Relaxed crystal structures

SrCr2O4 (Pnma), relaxed in r2SCAN:
{"group": "Pnma", "cell": {"a": 9.359, "b": 3.016, "c": 10.815}, "sites": [["Sr", "4c", 0.258, 0.25, 0.1595], ["Cr", "4c", 0.4383, 0.25, 0.3902], ["Cr", "4c", 0.4196, 0.25, 0.8991], ["O", "4c", 0.0249, 0.25, 0.2853], ["O", "4c", 0.111, 0.25, 0.52], ["O", "4c", 0.2028, 0.25, 0.8513], ["O", "4c", 0.4254, 0.25, 0.5723]]}

SrCr2O4 (Pnma), relaxed in HSE06:
{"group": "Pnma", "cell": {"a": 9.339, "b": 3.013, "c": 10.803}, "sites": [["Sr", "4c", 0.2581, 0.25, 0.1594], ["Cr", "4c", 0.4387, 0.25, 0.3902], ["Cr", "4c", 0.4197, 0.25, 0.8993], ["O", "4c", 0.0252, 0.25, 0.2856], ["O", "4c", 0.1108, 0.25, 0.5199], ["O", "4c", 0.2024, 0.25, 0.8509], ["O", "4c", 0.4258, 0.25, 0.5721]]}

SrCrRhO4 (Pnma), relaxed in r2SCAN:
{"group": "Pnma", "cell": {"a": 9.295, "b": 3.089, "c": 10.934}, "sites": [["Sr", "4c", 0.2603, 0.25, 0.1616], ["Rh", "4c", 0.4415, 0.25, 0.3868], ["Cr", "4c", 0.4183, 0.25, 0.9017], ["O", "4c", 0.0274, 0.25, 0.292], ["O", "4c", 0.1118, 0.25, 0.5197], ["O", "4c", 0.2044, 0.25, 0.8474], ["O", "4c", 0.4209, 0.25, 0.5737]]}

SrScCrO4 (Pnma), relaxed in r2SCAN:
{"group": "Pnma", "cell": {"a": 9.504, "b": 3.113, "c": 11.055}, "sites": [["Sr", "4c", 0.2553, 0.25, 0.1543], ["Sc", "4c", 0.4271, 0.25, 0.389], ["Cr", "4c", 0.4249, 0.25, 0.899], ["O", "4c", 0.0213, 0.25, 0.2905], ["O", "4c", 0.1116, 0.25, 0.5171], ["O", "4c", 0.216, 0.25, 0.8437], ["O", "4c", 0.426, 0.25, 0.5758]]}

SrFe2O4 (Pnma), relaxed in r2SCAN:
{"group": "Pnma", "cell": {"a": 9.458, "b": 3.066, "c": 10.889}, "sites": [["Sr", "4c", 0.2555, 0.25, 0.153], ["Fe", "4c", 0.431, 0.25, 0.3898], ["Fe", "4c", 0.4199, 0.25, 0.8936], ["O", "4c", 0.0212, 0.25, 0.281], ["O", "4c", 0.1119, 0.25, 0.518], ["O", "4c", 0.2091, 0.25, 0.8479], ["O", "4c", 0.4264, 0.25, 0.5713]]}

SrCoRhO4 (Pnma), relaxed in r2SCAN:
{"group": "Pnma", "cell": {"a": 9.189, "b": 3.052, "c": 10.744}, "sites": [["Sr", "4c", 0.2608, 0.25, 0.1603], ["Rh", "4c", 0.4384, 0.25, 0.3856], ["Co", "4c", 0.4215, 0.25, 0.905], ["O", "4c", 0.0298, 0.25, 0.2961], ["O", "4c", 0.1082, 0.25, 0.5172], ["O", "4c", 0.2091, 0.25, 0.8477], ["O", "4c", 0.421, 0.25, 0.5748]]}

SrMgPtO4 (Pnma), relaxed in r2SCAN:
{"group": "Pnma", "cell": {"a": 9.363, "b": 3.141, "c": 11.549}, "sites": [["Sr", "4c", 0.244, 0.25, 0.1669], ["Mg", "4c", 0.4274, 0.25, 0.411], ["Pt", "4c", 0.415, 0.25, 0.9055], ["O", "4c", 0.0325, 0.25, 0.3046], ["O", "4c", 0.118, 0.25, 0.5188], ["O", "4c", 0.2133, 0.25, 0.8459], ["O", "4c", 0.4262, 0.25, 0.5861]]}

CaMgPtO4 (Pnma), relaxed in r2SCAN:
{"group": "Pnma", "cell": {"a": 9.216, "b": 3.098, "c": 10.988}, "sites": [["Ca", "4c", 0.2402, 0.25, 0.1618], ["Mg", "4c", 0.4323, 0.25, 0.4009], ["Pt", "4c", 0.4156, 0.25, 0.8996], ["O", "4c", 0.0281, 0.25, 0.2942], ["O", "4c", 0.1197, 0.25, 0.5204], ["O", "4c", 0.2133, 0.25, 0.8307], ["O", "4c", 0.4166, 0.25, 0.5846]]}

SrV2O4 (P21/c), relaxed in r2SCAN:
{"group": "P2_1/c", "cell": {"a": 3.075, "b": 10.802, "c": 9.457, "beta": 91.11}, "sites": [["Sr", "4e", 0.2406, 0.1543, 0.2461], ["V", "4e", 0.2526, 0.6039, 0.578], ["V", "4e", 0.2559, 0.1097, 0.5679], ["O", "4e", 0.216, 0.2191, 0.9812], ["O", "4e", 0.2496, 0.5709, 0.0734], ["O", "4e", 0.257, 0.5206, 0.3887], ["O", "4e", 0.2705, 0.6498, 0.7894]]}

SrScO(BO3) (Pnma), relaxed in HSE06:
{"group": "Pnma", "cell": {"a": 10.719, "b": 3.4, "c": 9.619}, "sites": [["Sr", "4c", 0.0907, 0.25, 0.1549], ["Sc", "4c", 0.1101, 0.25, 0.5589], ["B", "4c", 0.195, 0.25, 0.8593], ["O", "4c", 0.0701, 0.25, 0.8845], ["O", "4c", 0.2429, 0.25, 0.7263], ["O", "4c", 0.2755, 0.25, 0.973], ["O", "4c", 0.9926, 0.25, 0.3885]]}

SrScRhO4 (Pnma), relaxed in r2SCAN:
{"group": "Pnma", "cell": {"a": 9.463, "b": 3.166, "c": 11.215}, "sites": [["Sr", "4c", 0.2618, 0.25, 0.1621], ["Rh", "4c", 0.447, 0.25, 0.3882], ["Sc", "4c", 0.413, 0.25, 0.8985], ["O", "4c", 0.028, 0.25, 0.2847], ["O", "4c", 0.116, 0.25, 0.5221], ["O", "4c", 0.193, 0.25, 0.8458], ["O", "4c", 0.4205, 0.25, 0.5716]]}

SrRh2O4 (P2/c), relaxed in r2SCAN:
{"group": "P2/c", "cell": {"a": 5.802, "b": 6.185, "c": 5.414, "beta": 106.11}, "sites": [["Sr", "2f", 0.5, 0.8125, 0.25], ["Rh", "2e", 0, 0.1274, 0.25], ["Rh", "2e", 0, 0.6252, 0.25], ["O", "4g", 0.1886, 0.1208, 0.9773], ["O", "4g", 0.1774, 0.6206, 0.9676]]}
